Relaxed surfaces of TePb5S4 (R-3m)

Miller indices refer to the conventional cell with roughly a = 4.3 Å, c = 52.6 Å. A slab's termination, or an adsorbate's site, needn't be the most stable one. Unless it was free, the lattice is the bulk crystal's, which may come from another functional.

A (1 0 -1 10) slab (20 Pb, 16 S and 4 Te atoms), relaxed in r2SCAN+rVV10 with the first 20 atoms held:
40
Lattice="4.28 0 0 0 21.3677 0 0 0 23.8209" pbc="T T F"
Pb 2.14 10.877 10.234
S 0 12.944 10.283
Pb 2.14 15.03 10.32
Te 0 8.508 10.398
S 0 17.108 10.361
Pb 2.14 19.192 10.398
S 0 21.276 10.436
Pb 2.14 1.987 10.477
S 0 4.073 10.513
Pb 2.14 6.14 10.563
Pb 0 13.02 13.258
S 2.14 15.087 13.307
Pb 0 17.173 13.344
Te 2.14 10.652 13.423
S 2.14 19.252 13.385
Pb 0 21.335 13.423
S 2.14 2.051 13.46
Pb 0 4.13 13.501
S 2.14 6.216 13.538
Pb 0 8.283 13.587
Te 2.14 6.318 7.371
Pb 0 8.758 7.368
S 2.14 10.815 7.468
Pb 0 12.974 7.489
S 2.14 14.994 7.548
Pb 0 17.153 7.577
S 2.14 19.157 7.627
Pb 0 21.3 7.649
S 2.14 1.916 7.694
Pb 0 4.021 7.707
Pb 2.14 15.139 16.114
S 0 17.244 16.127
S 0 0.003 16.194
Pb 2.14 2.007 16.244
Pb 2.14 19.228 16.172
S 0 4.166 16.273
Pb 2.14 6.186 16.332
S 0 8.345 16.353
Te 0 12.842 16.45
Pb 2.14 10.402 16.453

A (10-17) slab (40 Pb, 32 S and 8 Te atoms), relaxed in r2SCAN+rVV10 with the first 28 atoms held:
80
Lattice="8.56 0 0 -2.14 19.4609 0 0 0 27.7017" pbc="T T F"
Pb 0 4.807 11.672
Pb 4.28 4.807 11.672
S 2.14 6.854 12.035
S 6.42 6.854 12.035
Pb 0 8.907 12.396
Pb 4.28 8.907 12.396
S 2.14 10.959 12.757
S 6.42 10.959 12.757
Pb 0 13.007 13.121
Pb 4.28 13.007 13.121
S 2.14 15.061 13.481
S 6.42 15.061 13.481
Pb 0 17.096 13.851
Pb 4.28 17.096 13.851
Te 0 0 14.057
Te 4.28 0 14.057
Pb 2.14 2.365 14.262
Pb 6.42 2.365 14.262
S 0 4.4 14.632
S 4.28 4.4 14.632
Pb 2.14 6.454 14.992
Pb 6.42 6.454 14.992
S 0 8.501 15.356
S 4.28 8.501 15.356
Pb 2.14 10.554 15.717
Pb 6.42 10.554 15.717
S 0 12.607 16.078
S 4.28 12.607 16.078
Te 2.183 15.897 7.291
Te 6.331 15.923 7.302
Pb -0.024 13.928 7.42
Pb -0.014 18.05 7.644
Pb 4.277 18.682 7.73
S 4.371 1.133 8.123
S 8.431 1.079 8.112
Pb 6.433 3.086 8.489
Pb 2.215 3.219 8.487
S 4.194 5.229 8.915
S 0.054 5.278 8.926
Pb 2.149 7.223 9.262
Pb 6.513 7.267 9.282
S -0.058 9.323 9.645
S 4.301 9.358 9.648
Pb 2.231 11.31 9.981
Pb 6.39 11.291 9.971
S -0.006 13.462 10.176
S 4.25 13.361 10.32
Pb 2.21 15.39 10.398
Pb 6.337 15.388 10.412
Te -0.015 17.779 10.685
Te 4.268 17.827 10.66
Pb 0.026 0.681 10.888
Pb 4.245 0.676 10.901
S 2.134 2.766 11.184
S 6.415 2.773 11.27
Pb 2.149 14.702 16.442
Pb 6.409 14.697 16.45
S 4.285 16.716 16.83
S -0.002 16.735 16.877
Pb 2.105 18.854 17.246
Pb 6.453 18.86 17.241
Te 2.152 1.765 17.425
Pb 0.028 4.136 17.432
Pb 4.233 4.14 17.428
Te 6.411 1.71 17.534
S 2.106 6.066 17.763
S 6.46 6.093 17.758
Pb -0.043 8.108 18.109
Pb 4.285 8.134 18.134
S 2.217 10.117 18.449
S 6.352 10.096 18.449
Pb 4.247 12.131 18.808
Pb -0.001 12.203 18.861
S 2.018 14.153 19.209
S 6.555 14.167 19.216
Pb -0.012 16.137 19.58
Pb 4.281 16.238 19.603
S 2.338 18.235 19.978
S 6.238 18.226 19.971
Pb 6.427 0.493 20.432

A (10-14) slab (30 Pb, 24 S and 6 Te atoms), relaxed in r2SCAN+rVV10:
60
Lattice="8.56 0 0 0 18.1204 0 0 0 25.1182" pbc="T T F"
Te 0.016 0.007 6.943
Pb 8.557 9.264 7.563
Pb 6.65 2.244 7.834
Pb 1.948 2.186 7.89
S 1.982 10.97 8.126
S 6.569 10.965 8.161
S 0.044 4.003 8.599
Pb 0.002 12.923 8.684
Pb 4.293 12.979 8.696
S 4.302 4.265 8.871
S 6.318 14.926 9.407
Pb 6.238 6.133 9.549
Pb 2.277 6.154 9.464
S 2.215 14.898 9.497
Pb 8.527 16.87 9.688
S 0.012 8.189 10.049
S 4.318 8.041 10.125
Pb 4.296 16.656 10.17
Te 6.399 1.058 10.591
Te 2.12 1.009 10.691
Pb 2.166 10.074 10.711
Pb 6.394 10.055 10.731
S 4.304 12.096 11.247
S 0.021 12.086 11.314
Pb 0.025 3.263 11.396
Pb 4.233 3.251 11.416
S 2.098 5.286 12.047
Pb 2.101 13.953 12.126
Pb 6.485 13.96 12.127
S 6.412 5.231 12.209
S 4.288 15.923 12.909
Pb 0.039 7.2 12.992
Pb 4.215 7.193 12.991
S 0.042 15.867 13.071
Pb 2.115 17.89 13.722
Pb 6.467 17.902 13.702
S 2.119 9.067 13.804
S 6.396 9.057 13.871
Te 0.02 2.024 14.427
Pb 4.306 11.098 14.387
Pb 8.534 11.08 14.407
Te 4.301 1.975 14.527
Pb 6.404 4.498 14.949
S 6.382 13.112 14.993
S 2.128 12.964 15.069
Pb 2.173 4.283 15.43
S 8.485 6.255 15.621
Pb 4.462 15.02 15.569
S 4.382 6.227 15.712
Pb 8.423 14.999 15.654
S 6.398 16.888 16.248
Pb 2.138 8.231 16.434
Pb 6.407 8.174 16.422
S 2.096 17.15 16.52
S 0.158 10.183 16.992
S 4.131 10.188 16.957
Pb 0.192 0.847 17.228
Pb 4.05 0.788 17.284
Pb 2.143 11.89 17.555
Te 2.124 3.026 18.175
